Relaxed structures: amorphous Al67Si16Ba12Sr5 oxide

A learned potential made each cell by melting and quenching, and DFT then relaxed it at 0 K.

A cell of the glass, with its volume free (Al26Ba5O58Si6Sr2), relaxed in r2SCAN+rVV10:
97
Lattice="10.8521 0 0 0 10.8521 0 0 0 10.8521" pbc="T T T"
O 4.282 3.726 0.011
Al 8.177 5.704 0.126
O 5.102 9.117 0.313
O 7.058 7.352 0.471
O 2.585 1.797 0.666
Ba 0.567 4.918 0.685
O 6.557 4.881 0.725
O 10.372 9.522 0.736
Al 5.977 10.657 0.663
O 6.342 2.143 0.862
Al 4.804 5.165 0.969
Al 4.3 2.227 1.112
Al 9.904 7.811 1.275
Al 8.76 10.332 1.436
O 9.131 1.238 1.534
O 4.569 0.491 1.583
Ba 3.052 8.147 1.763
O 8.757 6.106 1.872
Al 7.546 1.657 2.126
O 0.453 7.293 2.224
Al 7.499 7.298 2.204
O 7.041 10.8 2.152
O 8.624 8.681 2.293
O 3.825 5.679 2.374
Ba 0.658 1.367 2.486
O 4.358 3.191 2.612
O 10.826 3.921 2.972
Al 4.497 10.74 3.258
O 2.727 10.52 3.419
O 7.205 2.68 3.514
O 4.913 9.056 3.456
O 6.712 6.931 3.683
O 9.892 10.53 3.718
Al 5.47 2.671 3.844
Al 3.727 4.732 3.859
Si 0.355 7.351 3.867
Sr 8.311 4.917 4.138
Si 0.761 4.38 4.28
O 1.32 8.561 4.327
Al 8.996 9.122 4.343
O 5.072 1.076 4.394
O 2.274 3.829 4.414
O 1.012 5.993 4.411
O 9.692 7.476 4.369
Al 6.087 8.368 4.52
Si 2.13 9.914 4.807
O 5.116 4.028 4.905
O 7.385 9.447 4.872
O 3.774 6.09 5.334
O 1.238 0.248 5.436
Al 10.371 0.208 5.35
O 10.663 4.04 5.564
O 9.51 1.557 5.934
O 3.195 9.337 5.871
O 9.735 9.615 6.05
Ba 7.003 1.002 6.057
Al 3.704 7.662 6.189
O 5.485 8.057 6.199
Al 4.781 4.982 6.365
O 8.044 3.874 6.548
Al 9.599 3.115 6.641
O 6.209 5.709 7.107
Sr 1.428 4.393 7.351
Al 6.573 7.401 7.47
O 8.331 7.637 7.47
Al 9.006 9.248 7.541
O 3.899 4.223 7.61
O 3.029 7.419 7.758
Al 7.328 4.618 7.981
O 7.682 10.289 8.009
O 10.238 3.265 8.241
O 0.291 6.404 8.273
Ba 3.718 9.902 8.679
Al 9.565 6.982 8.808
O 5.877 7.99 8.947
O 10.101 8.909 8.851
O 2.457 2.516 9.02
O 6.475 3.504 8.971
Al 1.866 6.902 8.955
O 8.166 5.75 9.092
Al 3.513 3.974 9.287
Si 7.464 0.177 9.441
O 8.41 1.472 9.436
O 2.337 5.291 9.597
O 5.861 0.404 9.711
O 1.37 0.124 9.753
Al 9.608 2.673 9.767
Al 0.419 9.477 10.048
O 1.718 8.262 10.098
Si 1.676 1.686 10.173
Si 5.686 7.746 10.52
O 0.264 2.367 10.636
Al 6.915 3.397 10.628
O 9.727 6.864 10.63
O 8.722 3.858 10.783
O 4.57 6.625 10.848
O 7.769 10.109 10.755

A cell of the glass, with its volume free (Al26Ba5O58Si6Sr2), relaxed in r2SCAN+rVV10:
97
Lattice="10.8067 0 0 0 10.8067 0 0 0 10.8067" pbc="T T T"
Si 1.277 0.334 0.073
Al 8.79 4.615 0.087
O 4.77 5.292 0.121
Al 5.879 3.805 0.151
O 8.407 6.229 0.385
O 10.657 0.92 0.547
O 10.721 7.664 0.486
O 2.347 1.45 0.608
Al 1.599 7.905 0.692
O 1.982 5.952 0.782
O 4.319 10.384 0.827
Al 4.052 1.306 0.899
O 8.094 8.928 0.859
O 1.445 9.762 0.965
Al 3.526 5.315 1.442
O 8.87 3.637 1.564
O 6.33 3.975 1.823
O 3.127 3.761 2.113
Ba 0.464 2.535 2.318
O 1.833 7.96 2.522
O 4.443 1.597 2.596
Si 7.635 3.437 2.633
Al 8.337 9.051 2.57
Ba 10.146 6.211 2.706
Al 0.851 9.519 2.657
O 7.453 1.838 2.783
O 4.01 6.237 2.937
O 10.035 9.062 2.916
O 7.052 10.12 3.14
O 7.843 7.496 3.169
Si 3.794 2.896 3.317
Ba 4.431 9.841 3.3
O 1.608 10.804 3.525
Al 2.594 6.978 3.823
Si 7.565 0.66 3.869
O 8.111 4.106 4.015
O 4.851 3.743 4.21
O 1.482 5.724 4.248
O 9.098 0.458 4.299
O 2.671 2.36 4.378
Al 4.926 5.486 4.358
Si 7.708 7.141 4.733
O 6.327 6.307 4.883
O 2.954 8.324 4.888
Al 1.913 0.871 4.99
O 9.043 6.266 5.107
O 6.627 0.958 5.187
O 0.363 1.316 5.689
Al 8.791 4.516 5.655
O 3.904 5.94 5.696
Al 10.002 10.699 5.69
O 10.655 4.267 5.824
O 7.634 8.362 5.784
Al 1.316 5.302 5.944
O 0.186 9.292 5.88
Al 1.745 8.581 6.135
O 2.962 0.127 6.161
Sr 4.603 2.224 6.292
O 8.704 2.706 6.299
Al 7.658 1.308 6.601
Al 10.458 2.672 6.577
O 1.343 6.911 6.777
Ba 5.337 8.224 6.798
O 8.913 0.164 7.039
O 2.369 4.272 7.046
O 8.253 5.073 7.244
Al 3.904 5.173 7.256
Sr 9.457 7.487 7.283
O 5.303 4.193 7.608
O 2.472 8.963 7.712
O 6.426 1.559 7.822
Al 2.731 0.043 8.018
O 3.092 1.818 8.152
O 0.259 2.645 8.18
Al 6.87 4.822 8.211
Al 1.939 3.078 8.4
O 3.746 6.483 8.458
Al 2.192 7.39 8.523
O 6.362 6.421 8.631
O 4.342 10.478 8.878
Al 5.606 0.959 9.237
O 0.93 6.391 9.218
O 8.463 8.439 9.27
O 1.446 10.801 9.315
Ba 9.149 1.15 9.458
Al 5.059 6.601 9.719
O 2.177 4.066 9.815
O 7.336 4.002 9.88
O 6.83 10.791 9.966
O 2.838 8.132 10.223
O 5.506 8.27 10.219
Al 7.119 9.13 10.217
Si 1.151 5.204 10.288
Al 4.113 9.372 10.266
O 5.134 2.197 10.551
O 10.563 4.53 10.75
Al 9.112 7.735 10.761

A cell of the glass, with its volume free (Al26Ba4O59Si7Sr2), relaxed in r2SCAN+rVV10:
98
Lattice="10.8939 0 0 0 10.8939 0 0 0 10.8939" pbc="T T T"
Al 8.162 0.46 0.339
Sr 3.632 6.702 0.383
Al 7.406 3.012 0.484
O 6.199 5.841 0.504
Al 4.122 3.221 0.555
Al 0.659 7.47 0.608
O 3.803 10.216 0.581
Si 9.302 5.343 0.782
O 5.749 8.416 0.881
O 9.668 0.072 0.976
Al 2.996 0.776 1.013
Al 7.036 7.21 1.296
O 10.347 4.309 1.433
O 1.477 6.2 1.476
O 7.283 1.477 1.647
O 1.488 0.646 1.809
O 4.236 1.826 1.837
O 0.302 8.715 1.759
Al 4.657 9.382 1.844
Al 0.104 10.443 1.916
O 4.342 4.456 2.011
O 8.532 6.178 1.975
O 7.345 3.818 2.126
Al 6.01 5.033 2.222
Al 5.704 1.149 2.471
Al 0.67 5.087 2.535
O 3.522 8.263 2.549
O 6.215 6.725 2.797
O 1.755 3.832 3.02
O 5.457 10.432 2.989
Al 7.882 2.495 3.336
Al 3.277 4.534 3.449
O 10.584 5.909 3.722
O 10.748 10.64 3.689
Al 8.902 5.501 3.783
O 6.12 2.211 3.864
O 8.331 0.914 4.102
O 3.209 6.14 4.082
Si 3.59 7.701 4.059
O 5.915 4.821 4.156
O 8.831 3.721 4.255
Ba 1.874 1.622 4.415
Sr 0.098 8.161 4.469
Al 6.185 6.59 4.625
O 3.857 3.354 4.674
O 7.996 6.677 4.747
O 5.052 7.976 4.717
Si 9.731 0.425 4.774
Si 5.449 3.404 4.778
O 2.51 8.557 4.996
O 10.395 1.765 5.385
Ba 6.407 10.105 5.561
O 9.573 10.087 5.831
Al 9.704 3.402 5.919
O 6.149 3.223 6.18
O 0.412 4.109 6.156
O 8.828 5.028 6.543
O 6.144 6.456 6.501
O 3.909 10.299 6.491
Si 2.958 8.995 6.57
Al 7.929 6.562 6.659
O 8.109 8.278 6.968
O 0.754 6.648 7.186
O 3.617 7.69 7.267
Si 0.732 5.042 7.436
O 1.573 9.277 7.391
Al 9.274 9.452 7.478
O 9.089 2.743 7.573
Si 6.014 2.895 7.74
Al 5.161 7.138 7.825
O 6.594 1.393 7.938
O 2.152 4.55 8.038
O 4.488 3.008 8.208
Al 8.785 4.465 8.23
Al 0.978 7.933 8.386
Al 8.304 1.468 8.503
O 7.001 3.932 8.516
O 8.92 10.793 8.455
O 10.518 4.734 8.659
O 8.015 6.147 8.706
O 10.134 8.361 8.658
Al 3.65 4.437 8.828
O 5.697 8.474 8.84
O 4.955 5.709 8.926
Ba 4.385 0.209 8.989
Al 9.039 7.321 9.557
Al 6.459 5.051 9.83
O 1.587 7.71 10.019
O 8.341 1.953 10.243
Ba 0.762 3.049 10.32
Al 6.525 8.956 10.263
O 3.206 4.419 10.514
O 6.777 10.625 10.498
O 3.049 1.895 10.572
O 8.317 4.506 10.662
O 5.797 3.391 10.751
O 10.075 6.527 10.813
O 7.934 7.99 10.755

A cell of the glass, with its volume free (Al28Ba5O61Si6Sr2), relaxed in r2SCAN+rVV10:
102
Lattice="11.0622 0 0 0 11.0622 0 0 0 11.0622" pbc="T T T"
O 6.829 3.928 0.163
O 4.049 3.165 0.519
Al 5.588 7.893 0.578
O 6.336 9.57 0.556
O 2.368 0.682 0.85
O 0.329 6.342 0.856
Al 9.702 5.841 1.028
O 8.965 2.463 1.161
O 1.892 8.588 1.249
Al 10.577 3.04 1.268
Al 0.171 8.15 1.313
O 2.292 5.113 1.438
O 8.385 10.772 1.428
Al 10.104 0.026 1.647
O 9.321 7.326 1.858
O 0.057 1.487 2.037
Al 3.523 3.96 1.978
O 10.38 4.562 2.213
O 5.02 7.406 2.166
Al 6.914 10.162 2.3
Al 1.816 1.235 2.372
O 10.683 9.554 2.358
Al 0.885 5.579 2.495
O 5.23 10.766 2.588
O 2.397 2.838 2.814
Si 8.314 7.468 3.134
O 7.307 8.71 3.116
O 4.675 4.715 3.158
O 7.431 6.092 3.201
O 0.654 7.196 3.333
O 5.235 2.225 3.435
Al 5.614 6.278 3.361
Ba 3.237 9.059 3.379
Ba 7.904 3.446 3.574
O 7.245 0.411 3.744
O 1.985 0.241 3.751
Si 5.58 0.714 3.822
O 1.391 4.936 4.115
Al 10.615 8.923 4.059
O 9.259 7.803 4.444
Al 1.843 3.269 4.464
Al 4.842 3.557 4.587
O 10.053 10.668 4.649
Al 1.381 6.558 4.871
Al 0.82 0.003 5.033
O 0.586 2.141 5.008
Al 8.424 0.152 5.112
O 5.59 6.537 5.087
O 0.941 9.207 5.074
O 4.988 0.268 5.255
O 2.909 7.235 5.257
O 3.309 3.281 5.384
O 8.743 1.822 5.534
O 6.241 3.567 5.552
O 10.017 4.293 5.87
Al 10.241 2.572 5.965
Al 4.392 7.165 6.187
O 7.49 10.257 6.233
Sr 7.524 7.664 6.339
O 0.493 6.425 6.377
O 5.128 8.734 6.492
Al 5.741 10.344 6.588
O 1.454 0.201 6.701
Sr 3.484 1.567 7.049
Si 10.456 5.409 6.957
Ba 1.758 8.554 7.48
O 10.53 2.05 7.613
O 9.149 6.164 7.561
Ba 6.933 2.433 7.65
O 3.88 6.653 7.762
O 5.282 0.246 7.946
Al 0.369 0.602 7.972
O 10.853 4.634 8.39
O 10.792 10.134 8.503
O 7.165 5.037 8.844
O 4.463 2.706 9
Al 8.948 5.024 9.004
Al 10.872 3 9.218
O 1.048 1.487 9.376
Al 3.678 6.392 9.428
O 9.041 3.142 9.461
O 2.652 4.579 9.718
O 8.555 9.728 9.745
O 2.266 9.956 9.846
Si 10.137 9.7 9.924
O 2.002 6.897 9.952
Si 4.019 3.77 10.086
O 4.919 5.198 10.073
O 7.17 1.138 10.418
Si 6.612 5.281 10.357
Ba 4.608 0.494 10.519
O 4.214 7.898 10.493
Al 1.375 0.219 10.601
O 9.009 5.537 10.622
Al 2.512 8.435 10.733
O 10.734 8.434 10.66
Al 7.965 2.654 10.842
O 0.344 3.699 10.875
Al 1.454 5.319 10.85
Al 7.625 10.584 10.878
O 6.699 6.722 11.041
O 10.68 10.946 10.982

A cell of the glass, with its volume free (Al26Ba5O58Si6Sr2), relaxed in r2SCAN+rVV10:
97
Lattice="10.9445 0 0 0 10.9445 0 0 0 10.9445" pbc="T T T"
Al 1.326 6.074 0.076
O 9.736 10.363 0.088
O 8.168 1.661 0.204
O 8.33 7.89 0.216
Si 10.891 3.345 0.255
Al 10.014 8.474 0.313
O 0.388 1.794 0.474
Si 6.849 8.483 0.595
O 7.019 10.104 0.564
O 3.762 3.189 0.686
O 1.243 4.279 0.665
O 10.72 6.596 0.687
Si 4.627 1.816 0.754
Al 7.96 3.249 0.867
O 2.68 6.495 1.044
Al 8.388 0.171 1.077
O 9.734 3.719 1.299
Al 1.728 0.722 1.501
O 3.562 0.738 1.456
Al 2.492 3.654 1.791
O 5.687 1.81 1.995
O 6.289 7.981 2.049
O 10.153 8.49 2.154
Al 10.64 6.801 2.458
O 1.852 2.239 2.624
O 9.017 0.111 2.696
O 7.859 3.325 2.663
O 1.01 10.654 2.735
Al 2.724 6.472 2.791
Al 4.603 0.825 3.019
O 3.171 4.72 2.989
Al 10.365 9.985 3.046
Al 9.522 3.836 3.103
O 9.716 5.567 3.314
Al 5.188 8.539 3.346
O 4.619 10.15 3.416
O 1.131 6.805 3.45
O 3.778 7.568 3.527
O 10.478 2.738 4.03
Al 6.795 3.047 4.001
O 5.533 4.187 4.054
Ba 7.258 6.256 4.059
Al 1.169 2.2 4.332
O 4.065 1.805 4.428
Al 3.862 3.724 4.409
O 6.631 1.513 4.787
O 6.016 8.199 4.848
O 10.231 9.651 4.787
O 2.043 3.595 4.954
Ba 2.434 9.528 5.024
Sr 9.009 1.002 5.051
O 8.15 3.755 5.101
Sr 0.082 5.976 5.572
O 1.215 0.995 5.677
O 9.053 7.414 5.671
Al 5.214 1.17 5.759
Si 9.22 8.985 5.931
O 7.863 9.93 5.941
O 4.107 3.902 6.199
Al 6.21 9.269 6.177
O 4.935 10.485 6.19
Si 8.356 3.795 6.711
Al 2.369 3.891 6.653
O 2.198 5.564 6.868
O 9.702 4.57 7.235
O 8.791 2.328 7.335
Al 5.398 3.82 7.35
O 7.006 4.477 7.34
O 1.345 7.766 7.322
O 5.473 1.975 7.372
O 9.849 9.333 7.386
Al 1.302 1.113 7.485
O 1.099 2.978 7.456
O 6.305 8.691 7.821
Si 2.329 6.658 8.047
O 1.501 10.283 8.027
Al 10.38 2.975 8.152
Al 0.368 8.926 8.196
O 3.839 7.147 8.402
O 2.859 1.303 8.517
O 10.793 1.215 8.694
Al 4.365 2.096 8.825
O 4.44 3.844 8.802
Ba 7.372 0.134 8.861
Al 4.99 8.407 8.918
Al 2.698 10.621 9.322
O 1.664 6.001 9.358
Ba 8.631 5.983 9.42
O 4.172 9.836 9.363
O 10.332 3.726 9.75
O 0.001 8.421 9.785
O 5.167 1.464 10.234
Al 0.022 0.439 10.279
O 5.869 7.867 10.383
Ba 4.84 5.482 10.768
O 1.655 10.811 10.751
O 7.225 4.516 10.934

A cell of the glass, with its volume free (Al26Ba4O59Si7Sr2), relaxed in r2SCAN+rVV10:
98
Lattice="10.7996 0 0 0 10.7996 0 0 0 10.7996" pbc="T T T"
Al 3.85 3.524 0.143
Al 1.404 7.1 0.215
O 4.999 2.236 0.318
O 4.017 10.304 0.372
O 4.916 4.886 0.456
O 2.727 6.04 0.493
O 2.143 3.013 0.571
Sr 7.093 3.647 0.551
O 4.903 7.563 0.556
O 6.753 10.774 0.663
O 10.725 6.229 0.86
O 2.059 8.61 1.002
O 9.286 10.157 1.038
Al 5.11 0.688 1.093
O 8.42 5.721 1.284
Al 3.831 8.755 1.264
O 1.735 0.571 1.42
Al 8.047 0.273 1.822
O 8.458 1.931 1.874
Si 1.938 2.103 1.925
Ba 7.068 7.96 2.025
Al 9.852 5.75 2.477
O 3.319 2.504 2.7
O 5.055 0.504 2.773
O 0.729 2.466 2.91
O 6.974 3.868 2.946
O 4.453 8.677 2.9
Ba 0.007 10.541 3.165
Al 8.436 2.942 3.26
O 9.672 4.179 3.257
O 9.376 7.223 3.42
O 7.921 10.278 3.365
O 0.615 5.839 3.712
O 6.192 6.341 3.88
Al 4.531 10.147 3.927
Al 0.528 3.864 4.086
O 4.684 4.315 4.076
Si 6.261 4.747 4.09
Si 3.566 3.122 4.202
Sr 3.58 6.626 4.226
Si 10.605 7.06 4.53
O 2.264 4.003 4.569
O 0.693 8.42 4.575
O 8.188 1.915 4.711
Al 7.519 0.206 4.91
O 3.216 9.561 5.018
O 4.03 1.973 5.217
O 5.787 10.6 5.193
O 7.027 4.359 5.471
O 1.005 0.37 5.56
O 10.71 3.208 5.597
Ba 7.545 7.591 5.819
O 10.029 6.621 5.949
Al 1.33 9.455 5.892
Al 7.79 2.94 6.119
O 8.433 10.13 6.106
Al 4.989 1.02 6.353
Al 0.637 1.85 6.401
O 4.754 7.455 6.385
Al 3.815 8.913 6.58
O 6.675 1.751 6.843
O 3.898 4.745 6.981
O 2.216 8.315 6.985
O 0.103 9.364 7.34
O 4.219 10.463 7.309
O 1.918 2.721 7.405
Al 9.501 10.382 7.434
O 10.067 1.269 7.505
O 8.638 3.642 7.542
Ba 0.483 5.256 7.64
Al 4.936 6.122 7.568
Si 3.407 3.391 7.7
O 6.709 6.151 7.686
O 4.482 2.188 7.782
Al 7.59 4.866 8.389
Al 6.149 2.17 8.55
Al 1.322 8.729 8.557
Al 9.403 2.424 8.664
O 6.331 3.84 9.001
O 8.613 10.054 9.017
O 5.72 0.471 9.148
O 4.246 6.433 9.103
Al 3.935 10.731 9.071
O 3.074 3.711 9.299
O 0.893 7.197 9.348
O 2.842 9.328 9.29
O 7.916 1.817 9.458
O 0.026 2.995 9.454
O 8.893 5.333 9.536
O 2.501 0.959 9.605
Al 1.685 2.514 9.617
Al 7.314 0.178 9.787
O 0.479 9.774 9.954
Al 9.65 9.398 10.347
O 8.923 7.816 10.511
Si 4.223 6.252 10.68
Al 2.035 10.292 10.744
Si 9.26 6.285 10.792
